Relaxed surfaces of ZrNbCu (P4/nmm)

Miller indices refer to the conventional cell with roughly a = 3.4 Å, c = 9.5 Å. A slab's termination, or an adsorbate's site, needn't be the most stable one. Unless it was free, the lattice is the bulk crystal's, which may come from another functional.

A (110) slab (8 Cu, 8 Nb and 8 Zr atoms), relaxed in r2SCAN:
24
Lattice="4.7352 0 0 0 9.3668 0 0 0 22.1027" pbc="T T F"
Zr 2.368 2.131 7.488
Zr 0 7.236 7.488
Cu 0 0.634 7.648
Nb 0 3.991 7.615
Nb 2.368 5.376 7.615
Cu 2.368 8.733 7.648
Cu 2.368 0.659 9.872
Zr 0 2.14 9.853
Nb 2.368 3.914 9.854
Nb 0 5.453 9.854
Zr 2.368 7.227 9.853
Cu 0 8.708 9.872
Cu 0 0.659 12.231
Zr 2.368 2.14 12.25
Nb 0 3.914 12.249
Nb 2.368 5.453 12.249
Zr 0 7.227 12.25
Cu 2.368 8.708 12.231
Cu 2.368 0.634 14.455
Nb 2.368 3.991 14.487
Nb 0 5.376 14.487
Cu 0 8.733 14.455
Zr 0 2.131 14.615
Zr 2.368 7.236 14.615

A (110) slab with H added as an adsorbate (16 Cu, 1 H, 16 Nb and 16 Zr atoms), relaxed in r2SCAN with the first 24 atoms held:
49
Lattice="-9.4703 0 0 -4.7352 -9.3668 0 0 0 22.1027" pbc="T T F"
Zr -11.838 -7.236 6.238
Zr -7.103 -7.236 6.238
Zr -9.47 -2.131 6.238
Zr -4.735 -2.131 6.238
Cu -9.47 -8.733 6.398
Cu -4.735 -8.733 6.398
Nb -9.47 -5.376 6.365
Nb -4.735 -5.376 6.365
Nb -7.103 -3.991 6.365
Nb -2.368 -3.991 6.365
Cu -7.103 -0.634 6.398
Cu -2.368 -0.634 6.398
Cu -11.838 -8.708 8.622
Cu -7.103 -8.708 8.622
Zr -9.47 -7.227 8.603
Zr -4.735 -7.227 8.603
Nb -11.838 -5.453 8.604
Nb -7.103 -5.453 8.604
Nb -9.47 -3.914 8.604
Nb -4.735 -3.914 8.604
Zr -7.103 -2.14 8.603
Zr -2.368 -2.14 8.603
Cu -9.47 -0.659 8.622
Cu -4.735 -0.659 8.622
Cu -9.469 -8.713 10.982
Cu -4.735 -8.716 10.978
Zr -11.848 -7.237 10.997
Zr -7.104 -7.232 10.999
Nb -9.464 -5.455 10.996
Nb -4.738 -5.448 11.02
Nb -7.087 -3.912 11.008
Nb -2.368 -3.924 11.008
Zr -9.463 -2.144 11.003
Zr -4.726 -2.131 10.984
Cu -7.094 -0.665 10.981
Cu -2.357 -0.661 10.984
Cu -11.869 -8.741 13.201
Cu -7.131 -8.74 13.205
Nb -11.825 -5.405 13.242
Nb -7.169 -5.394 13.238
Nb -9.436 -3.996 13.241
Cu -4.749 -0.658 13.208
Cu -9.483 -0.642 13.209
Nb -4.72 -3.998 13.295
Zr -9.501 -7.259 13.365
Zr -4.768 -7.233 13.372
Zr -7.104 -2.137 13.378
Zr -2.371 -2.141 13.36
H -4.024 -5.531 14.426

A (110) slab with H added as an adsorbate (16 Cu, 1 H, 16 Nb and 16 Zr atoms), relaxed in r2SCAN with the first 24 atoms held:
49
Lattice="-9.4703 0 0 -4.7352 -9.3668 0 0 0 22.1027" pbc="T T F"
Zr -11.838 -7.236 6.238
Zr -7.103 -7.236 6.238
Zr -9.47 -2.131 6.238
Zr -4.735 -2.131 6.238
Cu -9.47 -8.733 6.398
Cu -4.735 -8.733 6.398
Nb -9.47 -5.376 6.365
Nb -4.735 -5.376 6.365
Nb -7.103 -3.991 6.365
Nb -2.368 -3.991 6.365
Cu -7.103 -0.634 6.398
Cu -2.368 -0.634 6.398
Cu -11.838 -8.708 8.622
Cu -7.103 -8.708 8.622
Zr -9.47 -7.227 8.603
Zr -4.735 -7.227 8.603
Nb -11.838 -5.453 8.604
Nb -7.103 -5.453 8.604
Nb -9.47 -3.914 8.604
Nb -4.735 -3.914 8.604
Zr -7.103 -2.14 8.603
Zr -2.368 -2.14 8.603
Cu -9.47 -0.659 8.622
Cu -4.735 -0.659 8.622
Cu -9.464 -8.709 10.982
Cu -4.741 -8.709 10.982
Zr -11.838 -7.252 10.966
Zr -7.103 -7.219 11.005
Nb -9.477 -5.448 11.017
Nb -4.728 -5.448 11.017
Nb -7.103 -3.914 11.001
Nb -2.368 -3.927 11.014
Zr -9.473 -2.141 10.998
Zr -4.732 -2.141 10.998
Cu -7.103 -0.665 10.986
Cu -2.368 -0.639 10.954
Cu -11.838 -8.715 13.197
Cu -7.103 -8.707 13.212
Cu -9.465 -0.63 13.202
Cu -4.741 -0.63 13.202
Nb -11.838 -5.409 13.269
Nb -7.103 -5.36 13.25
Nb -9.454 -3.97 13.251
Nb -4.752 -3.97 13.251
Zr -2.368 -2.092 13.329
Zr -9.482 -7.232 13.37
Zr -4.723 -7.232 13.37
Zr -7.103 -2.129 13.368
H -2.368 -3.844 14.461

A (110) slab with OH added as an adsorbate (16 Cu, 1 H, 16 Nb, 1 O and 16 Zr atoms), relaxed in r2SCAN with the first 24 atoms held:
50
Lattice="-9.4703 0 0 -4.7352 -9.3668 0 0 0 22.1027" pbc="T T F"
Zr -11.838 -7.236 6.238
Zr -7.103 -7.236 6.238
Zr -9.47 -2.131 6.238
Zr -4.735 -2.131 6.238
Cu -9.47 -8.733 6.398
Cu -4.735 -8.733 6.398
Nb -9.47 -5.376 6.365
Nb -4.735 -5.376 6.365
Nb -7.103 -3.991 6.365
Nb -2.368 -3.991 6.365
Cu -7.103 -0.634 6.398
Cu -2.368 -0.634 6.398
Cu -11.838 -8.708 8.622
Cu -7.103 -8.708 8.622
Zr -9.47 -7.227 8.603
Zr -4.735 -7.227 8.603
Nb -11.838 -5.453 8.604
Nb -7.103 -5.453 8.604
Nb -9.47 -3.914 8.604
Nb -4.735 -3.914 8.604
Zr -7.103 -2.14 8.603
Zr -2.368 -2.14 8.603
Cu -9.47 -0.659 8.622
Cu -4.735 -0.659 8.622
Cu -9.473 -8.711 10.982
Cu -4.731 -8.722 10.962
Zr -11.841 -7.233 11.008
Zr -7.11 -7.224 10.996
Nb -9.462 -5.452 11.001
Nb -4.732 -5.442 11.037
Nb -7.089 -3.917 11.014
Nb -2.355 -3.915 11.001
Zr -9.463 -2.138 10.996
Zr -4.728 -2.125 10.982
Cu -7.101 -0.662 10.977
Cu -2.356 -0.652 10.978
Cu -11.846 -8.756 13.195
Cu -7.128 -8.746 13.205
Nb -7.181 -5.391 13.224
Cu -9.486 -0.665 13.215
Cu -4.753 -0.659 13.206
Nb -11.768 -5.378 13.262
Nb -9.436 -3.972 13.262
Nb -4.716 -3.957 13.294
Zr -2.38 -2.152 13.346
Zr -4.759 -7.306 13.364
Zr -9.485 -7.242 13.359
Zr -7.099 -2.141 13.381
O -4.097 -5.675 14.643
H -4.03 -5.579 15.599

A (110) slab with OH added as an adsorbate (16 Cu, 1 H, 16 Nb, 1 O and 16 Zr atoms), relaxed in r2SCAN with the first 24 atoms held:
50
Lattice="-9.4703 0 0 -4.7352 -9.3668 0 0 0 22.1027" pbc="T T F"
Zr -11.838 -7.236 6.238
Zr -7.103 -7.236 6.238
Zr -9.47 -2.131 6.238
Zr -4.735 -2.131 6.238
Cu -9.47 -8.733 6.398
Cu -4.735 -8.733 6.398
Nb -9.47 -5.376 6.365
Nb -4.735 -5.376 6.365
Nb -7.103 -3.991 6.365
Nb -2.368 -3.991 6.365
Cu -7.103 -0.634 6.398
Cu -2.368 -0.634 6.398
Cu -11.838 -8.708 8.622
Cu -7.103 -8.708 8.622
Zr -9.47 -7.227 8.603
Zr -4.735 -7.227 8.603
Nb -11.838 -5.453 8.604
Nb -7.103 -5.453 8.604
Nb -9.47 -3.914 8.604
Nb -4.735 -3.914 8.604
Zr -7.103 -2.14 8.603
Zr -2.368 -2.14 8.603
Cu -9.47 -0.659 8.622
Cu -4.735 -0.659 8.622
Cu -2.368 -0.631 10.94
Cu -9.458 -8.713 10.981
Cu -4.747 -8.713 10.981
Zr -11.838 -7.259 10.961
Zr -7.103 -7.219 11
Nb -9.47 -5.445 11.017
Nb -4.736 -5.445 11.017
Nb -7.103 -3.913 11.01
Nb -2.368 -3.926 11.027
Zr -9.466 -2.142 11.006
Zr -4.74 -2.142 11.006
Cu -7.103 -0.668 10.988
Cu -11.838 -8.717 13.19
Cu -7.103 -8.676 13.22
Cu -9.455 -0.623 13.207
Cu -4.75 -0.623 13.207
Nb -11.838 -5.465 13.254
Nb -7.103 -5.377 13.283
Nb -9.436 -3.974 13.254
Nb -4.769 -3.974 13.254
Zr -2.368 -2.007 13.346
Zr -9.483 -7.22 13.359
Zr -4.722 -7.22 13.359
Zr -7.103 -2.151 13.371
O -2.368 -3.735 14.63
H -2.368 -3.847 15.586
